Relaxed structures from a DFT study of an O vacancy holding one H in amorphous InGaZnO4 of low density (5.53 g/cm³)

They can include metastable forms and reference structures, such as a clean host or a free molecule. Learned potentials proposed many of the starting structures, and made any amorphous part.

A periodic cell (Ga24HIn24O95Zn24, charge +1), relaxed in r2SCAN:
168
Lattice="13.19 0 0 0 13.19 0 0 0 13.19" pbc="T T T"
O 1.645 3.659 0.007
In 7.98 4.681 0.006
O 5.923 11.135 0.046
O 11.293 11.712 0.333
O 5.581 0.932 0.367
In 11.316 4.756 0.416
Zn 12.919 7.715 0.358
Ga 3.106 7.192 0.452
O 0.298 0.754 0.587
Ga 5.702 9.412 0.597
Zn 9.399 12.57 0.641
O 9.888 1.252 0.689
O 4.431 3.852 0.651
O 9.692 8.835 0.672
O 7.243 6.454 1.208
O 4.502 8.102 1.184
O 7.414 3.073 1.258
Zn 11.711 1.306 1.423
O 9.628 4.929 1.715
O 0.617 11.182 1.674
Zn 1.39 4.388 1.775
O 2.474 6.134 1.801
H 7.97 6.279 1.822
O 3.31 12.585 1.821
O 12.734 4.768 2.032
Ga 11.996 11.335 1.983
Zn 1.436 13.004 2
O 8.861 11.409 2.068
In 6.493 1.297 2.17
O 0.18 7.87 2.21
O 6.649 9.16 2.252
In 9.144 2.852 2.485
Ga 4.238 3.843 2.471
In 9.073 9.367 2.62
In 5.759 7.171 2.723
O 11.203 2.503 2.963
O 11.504 12.787 3.016
O 2.546 3.554 3.071
Ga 1.573 7.039 3.112
O 11.191 10.075 3.133
O 6.113 12.639 3.149
O 5.184 5.244 3.196
O 8.26 1.147 3.276
Ga 4.301 12.385 3.349
O 5.397 2.647 3.364
O 0.851 0.821 3.56
Ga 12.014 4.072 3.562
In 9.39 6.251 3.612
Zn 12.378 8.687 3.594
In 8.17 12.355 3.776
Ga 6.093 9.986 3.868
Zn 12.199 1.082 4.082
O 4.433 10.721 4.092
O 8.442 4.053 4.166
Ga 6.607 4.499 4.234
O 2.359 8.312 4.198
O 7.191 6.397 4.275
O 3.676 0.509 4.451
O 11.059 5.332 4.478
O 7.773 10.335 4.485
O 1.101 5.894 4.552
O 5.417 8.378 4.622
Zn 11.099 11.569 4.568
Zn 1.713 4.045 4.732
Ga 1.966 0.901 4.949
O 13.047 3.345 4.96
Zn 3.654 9.305 5.224
In 4.781 2.067 5.325
O 12.669 8.052 5.347
O 9.431 12.074 5.5
Zn 12.412 6.1 5.611
Zn 1.471 7.558 5.683
O 5.911 3.742 5.772
Ga 6.552 7.406 5.755
O 11.621 1.132 5.899
O 2.509 2.549 5.883
O 12.165 10.896 5.96
Zn 9.03 3.753 6.129
O 1.646 12.904 6.317
Ga 12.228 2.762 6.547
O 7.996 8.292 6.479
In 8.386 10.45 6.715
O 8.177 5.397 6.816
In 9.992 0.325 6.957
O 4.885 0.835 6.987
O 8.696 1.977 6.968
O 5.451 6.617 6.959
In 11.873 9.027 6.995
O 10.816 3.783 7.12
O 10.804 6.874 7.124
O 3.398 9.65 7.135
O 6.504 11.172 7.218
Zn 6.313 4.904 7.281
In 0.006 12.021 7.334
O 13.114 5.347 7.365
Ga 8.944 6.967 7.395
O 1.372 7.604 7.522
Ga 1.98 2.852 7.681
In 3.18 12.989 7.732
O 10.052 9.616 7.813
O 0.236 2.317 7.923
Ga 11.381 5.305 7.994
O 2.442 4.513 8.175
Ga 2.006 9.175 8.225
O 0.254 10.018 8.193
Zn 5.089 10.269 8.214
Zn 6.819 12.742 8.189
O 8.828 12.335 8.309
Ga 1.367 5.994 8.435
O 11.612 13.033 8.392
Zn 5.125 2.042 8.503
Zn 4.914 7.348 8.661
O 3.07 1.768 8.791
O 5.475 3.914 8.79
In 8.223 2.246 8.964
O 1.309 12.67 9.008
O 3.988 11.662 9.06
O 8.91 7.317 9.202
O 6.561 1.057 9.267
O 5.809 8.911 9.314
O 3.187 6.71 9.39
O 8.235 4.227 9.474
Zn 3.857 4.846 9.517
In 13.024 0.932 9.563
Ga 9.993 8.911 9.552
O 11.223 5.26 9.815
O 11.716 8.14 9.861
O 5.908 6.261 10.067
O 1.937 9.149 10.103
In 10.046 12.493 10.076
Ga 6.585 4.604 10.191
O 0.783 6.373 10.221
O 9.431 1.319 10.292
In 12.984 9.821 10.36
O 11.043 10.657 10.355
In 7.205 7.865 10.484
Zn 9.429 5.334 10.554
In 2.608 11.68 10.606
Ga 2.872 1.835 10.664
Ga 12.2 6.548 10.694
Ga 2.262 7.368 10.903
O 1.04 1.974 10.953
O 3.656 3.472 10.988
O 8.865 9.259 10.977
O 11.723 0.511 11.177
O 3.387 0.309 11.481
O 0.671 11.445 11.48
O 6.626 3.839 11.817
O 8.306 6.331 11.808
In 10.322 2.047 11.973
O 9.003 11.828 12.012
O 3.254 6.132 12.134
Zn 7.488 10.68 12.102
O 9.782 4.067 12.2
O 6.794 8.783 12.448
In 10.458 10.084 12.368
Ga 3.23 4.33 12.55
O 12.063 6.351 12.515
O 12.545 9.311 12.497
O 3.183 10.862 12.485
Zn 12.676 12.629 12.459
Ga 0.549 2.294 12.701
O 1.798 8.146 12.725
Zn 5.734 2.649 12.896
O 12.035 2.86 13.015
Zn 8.371 7.741 13.106
In 1.323 10.216 13.161
In 4.339 12.517 13.17

A periodic cell (Ga24HIn24O95Zn24, charge +1), relaxed in HSE06:
168
Lattice="13.19 0 0 0 13.19 0 0 0 13.19" pbc="T T T"
O 1.627 3.666 0.018
O 5.914 11.1 0.006
O 5.619 0.908 0.332
O 11.31 11.691 0.327
In 11.289 4.764 0.442
Zn 12.906 7.724 0.366
Ga 3.117 7.202 0.458
O 0.285 0.77 0.584
O 9.718 8.831 0.641
Ga 5.736 9.386 0.584
Zn 9.41 12.541 0.638
O 9.899 1.217 0.672
O 4.406 3.83 0.651
O 7.299 6.407 1.213
O 4.551 8.067 1.168
O 7.441 3.091 1.281
Zn 11.686 1.291 1.445
O 0.639 11.196 1.645
Zn 1.383 4.417 1.778
O 9.628 4.992 1.779
H 8.006 6.072 1.78
O 2.466 6.167 1.807
O 3.332 12.609 1.813
O 12.718 4.779 2.032
Ga 12.027 11.359 1.974
Zn 1.449 13.027 1.99
In 6.502 1.3 2.138
O 8.884 11.391 2.094
O 0.175 7.884 2.219
O 6.681 9.141 2.234
In 9.121 2.883 2.543
Ga 4.252 3.834 2.477
In 9.135 9.37 2.587
In 5.825 7.143 2.691
O 11.179 2.542 2.961
O 11.544 12.821 2.997
O 2.554 3.612 3.079
Ga 1.565 7.054 3.122
O 11.233 10.113 3.135
O 6.114 12.648 3.125
O 8.272 1.109 3.207
O 5.261 5.216 3.16
O 5.338 2.57 3.33
Ga 4.313 12.38 3.343
In 9.459 6.438 3.541
O 0.865 0.83 3.571
Ga 11.971 4.122 3.561
Zn 12.43 8.738 3.614
Ga 6.099 9.952 3.838
In 8.146 12.346 3.771
Zn 12.212 1.135 4.08
O 4.45 10.701 4.056
O 8.408 3.943 4.237
O 2.321 8.329 4.222
Ga 6.647 4.518 4.258
O 7.266 6.395 4.252
O 11.025 5.413 4.44
O 3.67 0.463 4.477
O 1.066 5.91 4.548
O 7.739 10.356 4.503
O 5.431 8.339 4.575
Zn 11.098 11.614 4.554
Zn 1.674 4.049 4.725
Ga 1.968 0.877 4.963
O 12.995 3.377 4.955
Zn 3.659 9.303 5.206
In 4.753 2.064 5.296
O 12.647 8.089 5.377
O 9.418 12.076 5.497
Zn 12.341 6.142 5.646
O 5.836 3.762 5.736
Ga 6.567 7.394 5.727
Zn 1.446 7.529 5.696
O 11.604 1.148 5.891
O 2.477 2.542 5.877
O 12.162 10.959 5.968
Zn 9.01 3.739 6.166
O 1.65 12.901 6.343
O 8.011 8.274 6.447
Ga 12.21 2.768 6.549
In 8.372 10.422 6.679
O 8.127 5.379 6.843
O 5.449 6.646 6.938
In 10.003 0.31 6.958
O 4.845 0.872 6.972
O 8.722 1.956 7.021
In 11.865 9.107 6.978
O 10.815 3.8 7.123
O 10.778 6.85 7.128
O 3.408 9.638 7.132
Zn 6.245 4.906 7.258
O 6.543 11.152 7.284
O 13.097 5.378 7.382
Ga 8.925 6.94 7.388
In 0.02 12.038 7.357
O 1.415 7.592 7.533
Ga 1.971 2.85 7.676
In 3.184 13.009 7.742
O 10.044 9.62 7.796
O 0.224 2.332 7.92
Ga 11.373 5.308 8.018
O 2.414 4.508 8.187
Ga 2.015 9.173 8.221
O 0.259 10.024 8.182
Zn 5.083 10.265 8.239
O 8.873 12.36 8.345
Zn 6.888 12.713 8.253
O 11.632 13.055 8.387
Zn 5.133 2.036 8.495
Ga 1.356 5.997 8.451
Zn 4.919 7.339 8.67
O 3.058 1.778 8.798
O 5.458 3.913 8.789
In 8.241 2.207 9.001
O 1.306 12.701 9.021
O 3.951 11.661 9.054
O 8.893 7.333 9.18
O 6.56 1.054 9.272
O 5.8 8.903 9.344
O 3.193 6.693 9.416
O 8.24 4.178 9.506
Zn 3.832 4.823 9.526
Ga 9.989 8.895 9.531
In 13.025 0.955 9.562
O 11.22 5.268 9.835
O 11.706 8.142 9.881
O 5.943 6.254 10.048
O 1.917 9.132 10.094
In 10.077 12.499 10.096
Ga 6.585 4.591 10.171
O 0.776 6.378 10.236
O 9.422 1.301 10.349
In 12.988 9.813 10.352
O 11.062 10.665 10.35
In 7.216 7.856 10.48
Zn 9.434 5.283 10.579
In 2.6 11.721 10.613
Ga 2.853 1.839 10.667
Ga 12.196 6.554 10.714
Ga 2.259 7.369 10.908
O 1.03 1.982 10.965
O 3.643 3.464 11.013
O 8.876 9.255 10.957
O 11.739 0.525 11.167
O 3.398 0.326 11.484
O 0.672 11.438 11.465
O 6.583 3.816 11.796
O 8.305 6.302 11.803
In 10.328 2.039 12.001
O 9.02 11.799 12.012
Zn 7.499 10.656 12.074
O 3.238 6.13 12.151
O 9.764 4.049 12.25
In 10.475 10.077 12.344
O 6.831 8.752 12.449
O 12.044 6.348 12.533
O 12.563 9.308 12.482
O 3.169 10.896 12.472
Zn 12.681 12.633 12.451
Ga 3.205 4.336 12.562
Ga 0.525 2.31 12.708
O 1.826 8.166 12.729
Zn 5.65 2.623 12.843
O 12.021 2.886 13.013
Zn 8.398 7.702 13.112
In 1.327 10.222 13.137
In 7.934 4.638 13.154
In 4.355 12.506 13.168
